Relaxed structures from a DFT study of these cases:
- a Si dangling bond (backed by three O) with added H near the interface of SiO2 on Si(001) (model 4)
- a Si dangling bond (backed by three O) near the interface of SiO2 on Si(001) (model 4)

They can include metastable forms and reference structures, such as a clean host or a free molecule. Learned potentials proposed many of the starting structures, and made any amorphous part.

A periodic cell (H7O109Si165, net moment 1 μB), relaxed in HSE06:
281
Lattice="11.5491 0 0 0 11.5491 0 0.6552 -0.0234 34.7783" pbc="T T T"
Si 10.496 0.008 0.253
O 7.78 7.348 0.296
Si 6.164 11.208 0.376
O 9.935 1.495 0.561
Si 6.225 7.716 0.576
Si 1.322 3.949 0.813
Si 1.312 11.543 0.809
O 6.221 1.189 0.923
Si 10.485 4.197 0.95
O 5.565 6.341 1.117
Si 1.484 7.695 1.093
Si 10.646 7.706 1.106
O 9.708 10.741 1.407
O 5.91 3.767 1.7
Si 1.867 1.95 2.038
Si 9.829 2.263 2.036
Si 5.999 9.549 2.042
Si 5.971 2.193 2.193
Si 1.984 5.717 2.249
Si 1.935 9.694 2.196
Si 5.853 5.29 2.323
Si 9.948 5.903 2.379
Si 9.881 9.448 2.397
Si 3.906 1.883 3.352
Si 4.002 9.598 3.372
Si 7.928 1.945 3.463
Si 7.877 5.718 3.508
Si 7.838 9.512 3.536
Si 0.088 1.921 3.553
Si 3.921 5.63 3.595
Si 0.217 5.747 3.782
Si 0.198 9.631 3.766
Si 3.976 7.668 4.805
Si 3.995 11.52 4.77
Si 7.888 11.522 4.805
Si 3.92 3.704 4.899
Si 7.906 3.812 4.899
Si 7.81 7.617 4.908
Si 0.154 0.046 4.988
Si 0.143 3.774 5.004
Si 0.194 7.686 5.063
Si 5.912 3.785 6.189
Si 5.873 7.654 6.221
Si 5.93 11.54 6.153
Si 2.072 3.754 6.329
Si 9.765 3.806 6.321
Si 2.148 7.679 6.317
Si 9.742 7.656 6.28
Si 2.129 11.536 6.255
Si 9.746 11.527 6.272
Si 5.909 9.607 7.546
Si 5.931 1.884 7.577
Si 2.107 5.72 7.63
Si 5.893 5.715 7.562
Si 9.765 5.742 7.639
Si 2.112 9.616 7.641
Si 9.753 9.587 7.614
Si 2.103 1.86 7.681
Si 9.751 1.88 7.654
Si 7.815 5.737 8.939
Si 7.817 9.583 8.94
Si 4.042 1.898 8.995
Si 7.823 1.892 8.985
Si 11.693 1.868 8.991
Si 4.021 5.715 8.985
Si 11.709 5.733 8.963
Si 4.038 9.61 8.992
Si 11.694 9.58 8.961
Si 7.834 3.839 10.321
Si 11.699 3.815 10.33
Si 4.028 7.649 10.327
Si 11.707 7.646 10.323
Si 7.827 7.653 10.303
Si 7.822 11.494 10.302
Si 11.671 11.495 10.333
Si 4.032 3.816 10.37
Si 4.033 11.536 10.352
Si 2.075 3.81 11.689
Si 5.959 3.84 11.731
Si 9.759 3.849 11.679
Si 2.091 7.625 11.673
Si 5.941 7.638 11.709
Si 9.761 7.648 11.657
Si 2.067 11.498 11.651
Si 5.954 11.527 11.712
Si 9.727 11.513 11.669
Si 2.041 1.866 13.004
Si 9.692 1.915 13.005
Si 2.092 9.563 12.987
Si 5.915 9.58 13.024
Si 9.761 9.574 12.997
Si 6.015 1.913 13.066
Si 2.09 5.717 13.081
Si 5.969 5.741 13.132
Si 9.769 5.759 13.078
Si 4.025 1.805 14.261
Si 11.608 1.892 14.311
Si 7.842 9.611 14.345
Si 11.714 9.594 14.309
Si 11.697 5.771 14.439
Si 3.988 9.505 14.37
Si 7.892 2 14.546
Si 4.019 5.69 14.46
Si 7.894 5.778 14.533
Si 4.047 11.454 15.642
Si 11.686 11.518 15.645
Si 3.969 3.652 15.662
Si 11.595 3.783 15.707
Si 7.923 11.505 15.716
Si 3.98 7.627 15.807
Si 7.829 7.777 15.794
Si 11.702 7.752 15.757
Si 7.996 3.94 16.059
Si 2.007 3.362 16.833
Si 2.098 0.288 16.863
Si 5.981 0.043 16.984
Si 9.773 8.144 17.059
Si 9.835 11.256 17.06
O 6.772 4.004 17.18
Si 5.911 7.609 17.151
Si 2.04 7.712 17.156
O 2.034 1.829 17.408
Si 5.429 3.107 17.4
Si 9.951 3.958 17.402
O 5.948 1.581 17.488
O 9.832 9.699 17.593
H 5.958 6.27 17.787
O 1.977 4.337 18.122
O 2.14 10.891 18.17
O 9.9 0.714 18.348
O 6.07 10.645 18.316
O 9.745 7.196 18.383
Si 1.851 5.878 18.57
O 4.636 3.292 18.805
Si 5.587 9.185 18.847
Si 2.436 9.425 18.774
Si 10.349 5.79 18.941
Si 9.838 2.216 18.982
O 4 9.266 19.144
O 0.382 5.997 19.251
O 3.105 6.102 19.549
O 8.434 2.368 19.781
O 11.029 2.465 20.069
O 1.644 9.457 20.188
O 6.313 8.817 20.257
H 10.155 9.622 20.317
Si 4.579 2.801 20.35
O 9.648 5.544 20.38
O 6.03 2.25 20.741
O 5.412 6.38 20.695
O 0.907 0.447 20.786
O 3.609 1.587 20.818
Si 3.952 5.718 20.851
Si 7.556 2.422 21.129
O 4.13 4.139 21.136
Si 6.317 7.575 21.302
Si 11.695 1.748 21.358
Si 1.386 10.554 21.359
O 7.819 7.065 21.496
Si 9.288 6.439 21.687
Si 10.352 9.256 21.722
O 7.701 3.827 21.922
O 10.348 7.638 21.89
O 3.102 6.34 22.056
O 8.011 1.278 22.182
O 1 2.822 22.233
O 2.742 10.941 22.162
Si 3.625 0.768 22.258
O 11.77 9.87 22.26
O 10.597 1.139 22.359
H 4.986 0.383 22.626
O 9.105 9.869 22.565
O 5.689 7.973 22.735
O 9.319 5.492 23.009
Si 9.269 1.395 23.207
Si 8.433 4.175 23.322
O 3.034 1.768 23.403
Si 1.915 2.921 23.588
Si 2.845 5.978 23.594
O 9.307 2.901 23.806
O 2.56 4.397 23.767
O 1.554 6.853 24.038
Si 8.754 10.262 24.086
O 9.161 0.266 24.346
Si 5.391 7.543 24.26
O 4.195 6.456 24.377
O 7.176 10.144 24.36
O 7.35 4.454 24.488
O 1.056 2.64 24.941
O 6.741 6.932 24.931
O 9.574 9.251 25.023
O 5.045 8.868 25.125
Si 0.922 7.063 25.498
Si 7.241 5.573 25.636
Si 6.125 9.997 25.573
O 11.173 6.112 25.721
O 11.98 8.581 25.826
O 5.215 2.407 25.907
O 5.324 11.364 25.859
H 5.461 3.283 26.218
Si 10.491 9.043 26.324
O 8.653 5.693 26.386
Si 0.932 2.3 26.511
O 2.11 6.564 26.474
Si 5.503 1.112 26.81
O 11.266 1.273 26.767
O 6.142 5.129 26.756
Si 10.062 6.252 26.9
O 6.979 9.538 26.887
O 2.277 1.575 27.017
O 9.911 7.83 27.235
O 10.425 10.388 27.173
O 7.005 1.072 27.397
O 0.703 3.61 27.428
Si 10.659 0.26 27.864
O 2.696 10.683 27.933
Si 2.6 6.582 28.001
O 4.523 1.021 28.114
Si 5.724 5.914 28.122
O 4.132 6.101 28.125
Si 2.941 0.721 28.2
O 10.578 5.452 28.206
O 6.551 7.298 28.238
Si 6.435 8.913 28.275
O 4.865 9.245 28.251
O 9.342 0.954 28.457
O 2.469 8.103 28.502
Si 11.914 4.632 28.63
Si 7.822 1.346 28.749
Si 3.348 9.428 28.704
O 1.632 5.62 28.855
O 7.636 2.905 29.138
O 11.627 11.489 29.108
O 6.174 5.066 29.402
O 7.22 9.518 29.548
O 2.311 1.093 29.662
O 7.277 0.515 30.014
O 11.654 3.91 30.039
Si 6.734 3.762 30.154
Si 0.953 0.472 30.344
H 10.762 8.055 30.306
O 3.409 9.727 30.27
O 5.442 2.971 30.738
Si 7.307 10.626 30.738
H 7.088 6.866 30.791
O 11.63 1.563 31.144
O 7.649 4.247 31.397
O 1.314 10.809 31.36
Si 11.673 3.146 31.455
O 6.877 7.478 31.498
Si 2.531 9.773 31.603
O 8.662 10.564 31.635
O 6.024 10.536 31.711
O 2.011 8.299 32.039
Si 5.011 2.62 32.264
O 1.457 3.339 32.324
O 4.357 7.122 32.278
O 4.528 1.099 32.35
O 10.458 3.658 32.378
Si 5.911 7.016 32.699
O 3.58 10.263 32.724
Si 4.936 11.132 32.739
O 3.911 3.652 32.817
O 2.212 5.736 32.838
Si 2.868 7.208 32.891
Si 7.189 4.217 32.962
Si 9.21 10.314 33.142
O 6.322 2.869 33.188
O 6.253 5.511 33.181
O 9.544 8.735 33.2
Si 2.456 4.18 33.258
O 10.07 6.125 33.307
O 10.593 11.083 33.56
Si 10.02 4.525 33.68
O 8.453 4.18 33.941
O 6.162 8.032 33.937
Si 9.788 7.476 34.177
O 8.085 10.805 34.206
O 5.481 11.096 34.249
H 2.743 0.016 34.34
O 2.905 7.69 34.424

A periodic cell (H7O109Si165, charge -1), relaxed in HSE06:
281
Lattice="11.5491 0 0 0 11.5491 0 0.6552 -0.0234 34.7783" pbc="T T T"
Si 10.486 0.002 0.266
O 7.762 7.325 0.277
Si 6.161 11.174 0.387
Si 6.195 7.681 0.542
O 9.934 1.49 0.586
Si 1.316 3.95 0.805
Si 1.302 11.533 0.827
Si 10.475 4.191 0.95
O 6.23 1.155 0.952
O 5.564 6.296 1.106
Si 1.472 7.697 1.105
Si 10.632 7.698 1.128
O 9.71 10.738 1.433
O 5.914 3.74 1.73
Si 1.86 1.95 2.038
Si 5.995 9.504 2.044
Si 9.826 2.263 2.052
Si 5.972 2.166 2.205
Si 1.924 9.689 2.221
Si 5.852 5.272 2.32
Si 1.976 5.712 2.251
Si 9.945 5.89 2.392
Si 9.873 9.44 2.414
Si 3.898 1.87 3.356
Si 4.003 9.586 3.377
Si 7.927 1.932 3.479
Si 7.873 5.708 3.513
Si 7.825 9.502 3.544
Si 0.089 1.918 3.562
Si 3.917 5.621 3.592
Si 0.215 5.739 3.791
Si 0.189 9.626 3.785
Si 3.971 7.657 4.809
Si 3.989 11.508 4.775
Si 7.884 11.509 4.816
Si 3.917 3.696 4.899
Si 7.901 3.804 4.907
Si 7.807 7.607 4.914
Si 0.15 0.043 5
Si 0.142 3.768 5.014
Si 0.189 7.677 5.074
Si 5.907 3.777 6.194
Si 5.867 7.645 6.224
Si 5.924 11.533 6.16
Si 2.072 3.745 6.335
Si 9.761 3.798 6.328
Si 9.736 7.646 6.288
Si 2.144 7.668 6.323
Si 2.126 11.528 6.263
Si 9.742 11.52 6.282
Si 5.904 9.598 7.55
Si 5.925 1.877 7.582
Si 2.104 5.711 7.636
Si 5.888 5.707 7.567
Si 9.76 5.733 7.646
Si 2.108 9.607 7.646
Si 9.749 9.578 7.62
Si 2.101 1.852 7.687
Si 9.745 1.873 7.661
Si 7.809 5.729 8.944
Si 7.811 9.575 8.944
Si 4.038 1.891 9.001
Si 7.817 1.886 8.99
Si 11.689 1.861 8.995
Si 4.017 5.707 8.991
Si 11.705 5.725 8.968
Si 4.034 9.602 8.996
Si 11.69 9.571 8.966
Si 7.828 3.832 10.326
Si 11.694 3.807 10.335
Si 4.024 7.642 10.331
Si 7.822 7.645 10.307
Si 11.703 7.638 10.327
Si 7.817 11.486 10.305
Si 11.667 11.487 10.336
Si 4.028 3.809 10.375
Si 4.029 11.528 10.356
Si 2.071 3.803 11.693
Si 5.954 3.833 11.736
Si 9.754 3.842 11.682
Si 2.087 7.618 11.676
Si 5.936 7.631 11.712
Si 9.756 7.641 11.659
Si 2.062 11.491 11.653
Si 5.949 11.521 11.716
Si 9.722 11.507 11.671
Si 2.035 1.859 13.006
Si 9.687 1.908 13.007
Si 2.088 9.557 12.989
Si 5.91 9.574 13.026
Si 9.757 9.568 12.998
Si 6.01 1.906 13.069
Si 2.085 5.711 13.084
Si 5.964 5.735 13.135
Si 9.764 5.752 13.081
Si 4.02 1.798 14.263
Si 11.602 1.886 14.312
Si 7.838 9.605 14.347
Si 11.709 9.588 14.309
Si 11.692 5.765 14.44
Si 3.983 9.499 14.372
Si 7.887 1.994 14.549
Si 4.013 5.684 14.462
Si 7.889 5.771 14.535
Si 4.042 11.448 15.644
Si 11.681 11.513 15.645
Si 3.963 3.647 15.663
Si 11.59 3.777 15.708
Si 7.919 11.499 15.717
Si 3.974 7.622 15.808
Si 11.697 7.747 15.757
Si 7.824 7.772 15.794
Si 7.992 3.934 16.061
Si 2.001 3.356 16.832
Si 2.092 0.282 16.863
Si 5.977 0.038 16.983
Si 5.905 7.605 17.15
Si 9.768 8.139 17.058
Si 9.83 11.251 17.061
O 6.766 3.999 17.181
Si 2.034 7.708 17.157
O 2.028 1.824 17.408
Si 5.423 3.102 17.4
Si 9.948 3.952 17.403
O 5.946 1.577 17.486
O 9.828 9.694 17.593
H 5.953 6.266 17.787
O 1.968 4.332 18.121
O 2.131 10.886 18.17
O 9.896 0.71 18.347
O 6.065 10.64 18.315
O 9.741 7.19 18.381
Si 1.847 5.873 18.568
O 4.626 3.285 18.8
Si 5.582 9.18 18.846
Si 2.429 9.421 18.777
Si 10.345 5.786 18.941
Si 9.834 2.211 18.985
O 3.995 9.263 19.14
O 0.378 5.995 19.248
O 3.105 6.096 19.539
O 8.427 2.365 19.776
O 11.025 2.46 20.069
O 6.311 8.809 20.25
O 1.639 9.453 20.19
Si 4.572 2.797 20.349
H 10.147 9.632 20.324
O 9.643 5.54 20.377
O 6.027 2.252 20.732
O 5.406 6.374 20.684
O 0.895 0.44 20.784
O 3.607 1.579 20.812
Si 3.945 5.716 20.849
Si 7.551 2.424 21.128
O 4.121 4.136 21.129
Si 6.309 7.568 21.299
Si 11.686 1.742 21.362
Si 1.378 10.55 21.363
O 7.812 7.057 21.486
Si 9.282 6.436 21.685
Si 10.339 9.259 21.728
O 7.699 3.83 21.914
O 10.339 7.638 21.877
O 3.087 6.339 22.045
O 8.001 1.278 22.176
O 0.995 2.811 22.233
O 2.735 10.941 22.16
Si 3.623 0.765 22.257
O 11.762 9.866 22.261
O 10.583 1.134 22.355
H 4.983 0.375 22.618
O 9.093 9.867 22.567
O 5.674 7.969 22.721
O 9.32 5.487 23.001
Si 9.256 1.392 23.209
Si 8.424 4.178 23.322
O 3.038 1.772 23.395
Si 1.912 2.919 23.59
Si 2.832 5.981 23.589
O 9.298 2.9 23.798
O 2.55 4.398 23.751
O 1.543 6.857 24.027
Si 8.733 10.258 24.093
O 9.144 0.264 24.343
Si 5.379 7.544 24.254
O 7.154 10.142 24.348
O 4.186 6.452 24.359
O 7.336 4.463 24.472
O 1.061 2.635 24.94
O 6.732 6.933 24.909
O 9.561 9.251 25.021
O 5.017 8.874 25.095
Si 0.913 7.071 25.493
Si 7.224 5.578 25.633
Si 6.108 9.985 25.573
O 11.164 6.117 25.703
O 11.969 8.59 25.806
O 5.294 2.396 25.934
O 5.318 11.358 25.861
H 5.512 3.27 26.275
Si 10.483 9.045 26.324
O 8.65 5.696 26.355
Si 0.944 2.287 26.515
O 2.103 6.579 26.463
O 11.281 1.255 26.749
O 6.127 5.125 26.738
Si 5.533 1.088 26.836
Si 10.053 6.25 26.889
O 6.96 9.492 26.859
O 2.293 1.565 27.007
O 9.913 7.826 27.226
O 10.422 10.389 27.168
O 7.021 0.982 27.436
O 0.712 3.595 27.429
Si 10.664 0.261 27.863
O 2.714 10.679 27.932
Si 2.6 6.591 27.994
O 4.532 1.023 28.123
Si 5.722 5.906 28.127
O 4.127 6.114 28.096
Si 2.953 0.715 28.201
O 10.577 5.434 28.176
O 6.562 7.276 28.187
Si 6.442 8.884 28.278
O 4.865 9.214 28.256
O 9.365 0.978 28.45
O 2.455 8.108 28.5
Si 11.913 4.63 28.621
Si 3.355 9.42 28.716
Si 7.835 1.312 28.786
O 1.626 5.623 28.835
O 7.617 2.879 29.116
O 11.641 11.493 29.099
O 6.119 4.995 29.36
O 7.244 9.597 29.462
O 2.316 1.099 29.655
O 11.647 3.924 30.034
O 7.349 0.503 30.075
Si 6.739 3.75 30.149
Si 0.957 0.482 30.34
H 9.659 7.263 30.275
O 3.396 9.735 30.276
H 8.972 7.37 30.553
O 5.463 2.95 30.767
Si 7.299 10.571 30.757
O 11.642 1.581 31.136
O 7.685 4.218 31.366
O 6.831 7.844 31.423
O 1.305 10.826 31.36
Si 11.673 3.162 31.451
Si 2.529 9.798 31.616
O 8.654 10.528 31.662
O 5.991 10.632 31.697
O 2.002 8.341 32.082
Si 5.029 2.693 32.306
O 1.454 3.379 32.317
O 4.356 7.171 32.289
O 10.46 3.652 32.386
O 4.534 1.18 32.472
Si 5.987 7.24 32.553
O 3.562 10.34 32.724
O 3.905 3.734 32.798
Si 4.932 11.187 32.757
Si 7.197 4.357 32.915
O 2.189 5.789 32.875
Si 2.896 7.248 32.906
O 6.361 5.703 33.066
O 6.305 3.033 33.238
Si 2.451 4.232 33.244
O 9.601 8.738 33.236
Si 9.207 10.296 33.155
O 10.144 6.132 33.324
O 10.582 11.094 33.576
Si 10.02 4.536 33.671
O 8.451 4.255 33.925
O 6.085 8.092 33.991
Si 9.784 7.464 34.186
O 8.095 10.779 34.24
O 5.478 11.089 34.269
H 2.747 -0.011 34.369
O 2.895 7.725 34.451

A periodic cell (H7O109Si165, charge -1), relaxed in HSE06:
281
Lattice="11.5491 0 0 0 11.5491 0 0.6552 -0.0234 34.7783" pbc="T T T"
O 7.832 7.402 0.296
Si 10.635 0.084 0.394
Si 6.264 7.744 0.542
Si 6.198 11.218 0.46
O 10.073 1.594 0.585
Si 1.332 3.979 0.805
Si 1.435 0.022 0.856
Si 10.493 4.289 0.948
O 6.166 1.216 0.972
O 5.613 6.365 1.097
Si 1.511 7.749 1.091
Si 10.666 7.834 1.06
O 5.937 3.805 1.732
O 9.899 10.966 1.682
Si 1.916 2.002 2.06
Si 9.877 2.345 2.056
Si 6.002 9.542 2.076
Si 5.985 2.235 2.226
Si 2.001 5.755 2.234
Si 1.976 9.713 2.249
Si 5.886 5.338 2.32
Si 9.98 6.02 2.36
Si 9.936 9.522 2.451
Si 3.932 1.933 3.393
Si 4.032 9.606 3.418
Si 7.964 1.979 3.462
Si 7.916 5.768 3.501
Si 7.861 9.536 3.541
Si 0.127 1.961 3.567
Si 3.943 5.673 3.586
Si 0.239 5.79 3.773
Si 0.246 9.625 3.824
Si 4.02 0.001 4.786
Si 7.912 0.003 4.804
Si 4 7.685 4.836
Si 3.948 3.759 4.915
Si 7.939 3.853 4.89
Si 7.844 7.649 4.919
Si 0.178 0.073 4.996
Si 0.173 3.818 5.004
Si 0.239 7.69 5.107
Si 5.958 0.023 6.16
Si 5.947 3.826 6.191
Si 5.906 7.679 6.233
Si 2.151 0.016 6.266
Si 9.768 0.004 6.275
Si 2.097 3.797 6.338
Si 9.792 3.837 6.32
Si 9.771 7.676 6.296
Si 2.185 7.692 6.356
Si 5.956 1.919 7.575
Si 5.924 5.743 7.575
Si 5.933 9.636 7.551
Si 9.776 9.613 7.619
Si 2.125 1.894 7.682
Si 9.772 1.908 7.652
Si 2.135 5.741 7.662
Si 9.788 5.763 7.651
Si 2.135 9.646 7.654
Si 7.839 9.607 8.943
Si 4.065 1.927 8.994
Si 7.846 1.919 8.985
Si 11.713 1.895 8.99
Si 4.053 5.735 9.001
Si 0.179 5.754 8.978
Si 7.84 5.759 8.951
Si 4.062 9.636 8.998
Si 11.714 9.604 8.967
Si 11.715 3.834 10.337
Si 7.853 3.859 10.328
Si 4.05 7.673 10.332
Si 7.847 7.677 10.308
Si 11.724 7.67 10.328
Si 7.841 11.519 10.301
Si 11.689 11.521 10.333
Si 4.053 0.014 10.352
Si 4.056 3.835 10.379
Si 2.085 11.52 11.648
Si 5.973 0.001 11.712
Si 2.094 3.828 11.69
Si 5.979 3.856 11.739
Si 9.775 3.866 11.684
Si 2.11 7.645 11.673
Si 5.961 7.659 11.712
Si 9.778 7.669 11.66
Si 9.744 11.536 11.668
Si 2.055 1.884 13.003
Si 9.704 1.932 13.007
Si 2.108 9.584 12.983
Si 5.93 9.602 13.023
Si 9.775 9.596 12.994
Si 6.031 1.929 13.071
Si 2.103 5.735 13.078
Si 5.985 5.76 13.132
Si 9.782 5.777 13.078
Si 4.037 1.819 14.261
Si 11.62 1.907 14.307
Si 7.856 9.63 14.342
Si 11.727 9.61 14.302
Si 11.709 5.784 14.435
Si 4.001 9.523 14.366
Si 4.031 5.705 14.454
Si 7.908 5.793 14.534
Si 7.906 2.014 14.551
Si 4.057 11.469 15.642
Si 11.698 11.532 15.636
Si 3.977 3.669 15.657
Si 11.603 3.796 15.703
Si 11.708 7.765 15.747
Si 7.935 11.517 15.717
Si 3.985 7.641 15.797
Si 7.836 7.794 15.788
Si 8.008 3.954 16.06
Si 2.014 3.374 16.826
Si 2.105 0.301 16.857
Si 5.991 0.056 16.982
Si 5.913 7.626 17.138
Si 2.043 7.722 17.143
Si 9.78 8.155 17.052
Si 9.85 11.264 17.053
O 6.779 4.022 17.176
O 2.043 1.842 17.401
Si 5.438 3.121 17.39
Si 9.961 3.965 17.402
O 5.965 1.597 17.476
O 9.848 9.708 17.587
H 5.963 6.288 17.776
O 1.97 4.346 18.116
O 2.133 10.902 18.162
O 9.923 0.72 18.339
O 6.071 10.659 18.315
O 9.745 7.202 18.371
Si 1.849 5.89 18.559
O 4.63 3.297 18.785
Si 5.581 9.196 18.835
Si 2.428 9.433 18.762
Si 10.35 5.8 18.936
Si 9.841 2.218 18.979
O 3.994 9.282 19.129
O 0.383 6.015 19.241
O 3.106 6.112 19.529
O 8.42 2.352 19.747
O 11.015 2.467 20.079
O 6.303 8.804 20.234
O 1.623 9.451 20.166
Si 4.566 2.794 20.328
H 10.116 9.644 20.349
O 9.647 5.55 20.37
O 6.021 2.248 20.713
O 5.395 6.36 20.677
O 0.871 0.43 20.778
O 3.604 1.568 20.775
Si 3.93 5.709 20.843
Si 7.547 2.417 21.102
O 4.104 4.126 21.113
Si 6.296 7.56 21.28
Si 1.369 10.541 21.347
Si 11.677 1.736 21.366
O 7.802 7.06 21.465
Si 9.271 6.44 21.679
Si 10.331 9.259 21.747
O 7.703 3.831 21.87
O 10.329 7.638 21.883
O 3.053 6.315 22.035
O 2.737 10.928 22.124
Si 3.633 0.746 22.217
O 7.997 1.278 22.158
O 1.007 2.793 22.227
O 11.766 9.854 22.259
O 10.575 1.142 22.369
H 4.996 0.347 22.558
O 9.102 9.861 22.612
O 5.648 7.959 22.694
O 9.29 5.492 22.995
Si 9.238 1.4 23.208
Si 8.389 4.181 23.295
O 3.065 1.75 23.363
Si 1.932 2.884 23.579
Si 2.789 5.956 23.579
O 2.559 4.366 23.748
O 9.261 2.911 23.793
O 1.462 6.777 24.013
Si 8.72 10.271 24.127
Si 5.327 7.555 24.225
O 4.124 6.476 24.348
O 9.12 0.283 24.352
O 7.259 4.46 24.405
O 7.142 10.144 24.362
O 1.084 2.572 24.924
O 6.665 6.929 24.899
O 4.969 8.906 25.021
O 9.533 9.288 25.09
Si 0.826 6.967 25.483
Si 6.046 10.005 25.546
Si 7.118 5.545 25.593
O 11.064 6.028 25.691
O 11.907 8.486 25.822
O 5.266 11.39 25.787
O 5.105 2.408 25.983
H 5.388 3.279 26.282
O 8.529 5.629 26.351
O 2.017 6.451 26.443
Si 10.444 8.975 26.375
Si 0.955 2.209 26.494
O 5.974 5.066 26.643
O 11.411 1.048 26.694
Si 5.463 1.082 26.814
Si 9.947 6.164 26.873
O 6.828 9.521 26.882
O 2.344 1.617 27.045
O 9.826 7.739 27.221
O 6.981 1.061 27.338
O 10.455 10.263 27.304
O 0.565 3.496 27.384
Si 10.693 0.196 27.865
O 4.568 9.045 27.909
O 2.519 10.664 27.94
Si 2.465 6.498 27.99
O 4.515 0.865 28.13
Si 5.589 5.816 28.056
O 3.989 6.002 28.144
O 6.37 7.214 28.075
Si 2.918 0.675 28.216
O 9.381 1.022 28.239
O 10.449 5.335 28.162
Si 6.152 8.826 28.194
O 2.24 8.021 28.477
Si 11.787 4.521 28.588
Si 3.167 9.337 28.604
Si 7.854 1.235 28.685
O 1.49 5.521 28.817
O 11.565 -0.016 29.199
O 7.628 2.759 29.185
O 6.113 4.902 29.247
O 6.616 9.366 29.592
O 2.301 1.089 29.669
O 7.465 0.223 29.835
O 11.547 3.789 29.993
Si 6.728 3.704 30.115
O 3.401 9.612 30.165
Si 0.967 0.468 30.397
H 8.64 9.412 30.503
H 6.738 8.035 30.703
O 5.442 2.948 30.762
Si 7.59 10.419 30.75
O 11.703 1.544 31.278
O 7.649 4.249 31.331
O 6.9 7.331 31.361
O 1.403 10.795 31.366
Si 11.684 3.145 31.462
Si 2.625 9.753 31.56
O 6.266 10.422 31.78
O 8.678 11.114 31.971
O 2.053 8.314 32.065
O 1.502 3.461 32.232
Si 5.086 2.57 32.294
O 4.406 7.202 32.261
O 4.71 1.024 32.361
O 10.509 3.712 32.404
Si 5.972 7.06 32.621
O 3.733 10.228 32.625
Si 5.135 11.044 32.7
O 3.934 3.531 32.891
Si 7.218 4.271 32.897
O 2.344 5.758 32.898
Si 2.942 7.253 32.913
O 6.281 5.558 33.138
O 6.387 2.915 33.199
Si 2.511 4.181 33.248
O 9.505 8.862 33.175
O 10.126 6.226 33.287
Si 9.268 10.484 33.289
Si 10.045 4.624 33.658
O 10.741 11.04 33.77
O 8.48 4.288 33.891
O 6.236 8.05 33.896
Si 9.799 7.593 34.12
O 5.59 11.025 34.255
H 2.88 -0.022 34.391
O 2.969 7.753 34.447
O 8.258 10.809 34.544
